Relaxed point defects in Nb4N3 (I4/mmm)

Each is one defect in a periodic cell, named by the atoms that it adds and removes. Nearby atoms may have rearranged, and its site needn't be the most stable one. Unless it was free, the lattice is the bulk crystal's, which may come from another functional.

Se in place of one Nb atom (N30Nb39Se), relaxed in r2SCAN:
70
Lattice="-4.3971 0 8.6096 -8.7942 4.3971 0 -6.5956 -6.5956 -4.3048" pbc="T T T"
Nb -13.213 -0.043 -2.252
N -10.995 -4.398 -2.198
Nb -8.772 -4.415 -2.236
N -6.588 -4.293 -2.204
N -13.096 -2.204 -2.202
Nb -10.902 -2.175 -2.151
N -8.723 -2.219 -2.194
N -11.007 0.028 -2.189
Nb -6.582 -2.119 -2.106
Se -15.386 -2.2 -0.458
Nb -6.589 -4.125 -0.067
Nb -12.913 -2.201 -0.078
Nb -10.996 -4.406 -0.033
N -8.8 -4.391 -0.009
Nb -8.773 -2.203 -0.017
Nb -4.407 -2.191 -0.027
N -13.175 0.014 -0.029
Nb -10.986 0.003 -0.033
N -8.791 0.021 -0.024
Nb -6.604 0.026 -0.049
N -4.384 0.013 -0.024
Nb -2.152 0.009 0.03
Nb -8.795 2.253 0.014
N -10.999 -4.396 2.142
N -8.799 -2.273 2.13
N -17.58 -2.197 2.104
N -13.197 -2.221 2.078
Nb -10.998 -2.18 2.099
N -4.384 -2.222 2.12
Nb -6.586 -2.148 2.087
N -15.391 0.027 2.094
N -10.997 0.032 2.115
N -6.656 0.03 2.117
N -2.292 0.01 2.099
N -8.805 2.094 2.097
Nb -10.969 2.247 2.081
Nb -6.621 2.221 2.063
Nb -13.203 -4.395 2.235
Nb -8.791 -4.44 2.244
Nb -15.39 -2.19 2.218
Nb -8.804 -0.084 2.181
Nb -13.197 -0.039 2.207
Nb -4.481 -0.018 2.17
Nb -2.471 0.003 4.22
Nb -8.8 1.922 4.234
Nb -10.985 -4.455 4.323
Nb -17.646 -2.202 4.328
N -15.398 -2.205 4.343
Nb -13.172 -2.197 4.255
N -10.994 -2.214 4.297
Nb -8.798 -2.224 4.284
N -6.604 -2.217 4.29
Nb -15.386 -0.016 4.263
Nb -10.992 0.004 4.274
Nb -6.61 -0.001 4.293
Nb -13.199 2.195 4.277
N -11.007 2.194 4.298
N -6.593 2.183 4.289
N -8.79 -2.225 6.431
Nb -13.212 -0.032 6.39
Nb -8.79 -0.025 6.385
Nb -4.392 -0.016 6.364
N -11.003 0.073 6.418
N -13.191 2.176 6.447
N -8.794 2.191 6.393
Nb -6.597 -2.17 6.49
N -6.584 0.014 6.465
Nb -10.981 2.245 6.552
N -4.398 -0.002 8.571
Nb -8.794 2.206 8.567

Se in place of one N atom (N29Nb40Se), relaxed in r2SCAN:
70
Lattice="-4.3971 0 8.6096 -8.7942 4.3971 0 -6.5956 -6.5956 -4.3048" pbc="T T T"
Se -6.592 -6.593 -4.303
Nb -10.989 -4.395 -4.303
N -10.99 -4.399 -2.153
Nb -8.785 -4.398 -2.232
N -6.589 -4.402 -2.163
N -13.19 -2.194 -2.156
Nb -13.186 0.009 -2.226
Nb -10.982 -2.205 -2.068
N -8.783 -2.201 -2.147
Nb -6.593 -2.196 -2.057
N -10.986 -0.008 -2.147
Nb -15.379 -2.2 -1.792
N -13.187 -4.395 0.001
Nb -10.989 -4.384 -0.008
N -8.79 -4.4 0.001
Nb -6.594 -4.374 0.011
Nb -17.584 -2.197 0.001
Nb -13.182 -2.199 0.016
Nb -8.799 -2.216 0.001
Nb -4.411 -2.226 -0.002
N -8.814 -0.113 0.005
N -13.194 0.002 -0.001
Nb -11.023 -0.018 0.004
Nb -6.591 -0.026 -0.005
N -4.508 -0.004 0.01
Nb -2.444 0.002 -0.002
Nb -8.795 1.949 -0.001
Nb -15.376 -2.2 2.049
Nb -10.984 -2.196 2.051
Nb -6.597 -2.205 2.094
N -6.608 -0.006 2.143
N -2.192 0.002 2.138
Nb -10.994 2.203 2.07
N -8.797 2.203 2.141
Nb -6.601 2.199 2.08
Nb -13.179 -4.391 2.227
N -10.983 -4.399 2.167
Nb -8.786 -4.397 2.235
N -17.588 -2.194 2.171
N -13.173 -2.186 2.165
N -8.793 -2.2 2.15
N -4.399 -2.191 2.15
N -15.381 -0.005 2.158
Nb -13.181 0.013 2.214
N -10.986 0.006 2.158
Nb -8.796 0 2.256
Nb -4.405 0.002 2.259
Nb -10.986 -4.143 4.308
Nb -17.336 -2.198 4.311
N -15.273 -2.191 4.297
Nb -13.189 -2.167 4.312
Nb -8.756 -2.177 4.302
N -6.585 -2.196 4.309
N -10.965 -2.081 4.302
Nb -15.369 0.032 4.309
Nb -10.981 0.022 4.307
Nb -6.598 0.004 4.292
Nb -13.186 2.179 4.297
N -10.989 2.205 4.305
Nb -8.79 2.19 4.316
Nb -4.4 0.003 6.1
Nb -13.188 0.001 6.365
Nb -8.797 0.008 6.376
N -8.794 -2.188 6.454
Nb -6.595 -2.201 6.534
N -10.997 0.007 6.454
N -6.59 0.002 6.464
N -13.191 2.207 6.47
Nb -10.994 2.206 6.538
N -8.789 2.201 6.461
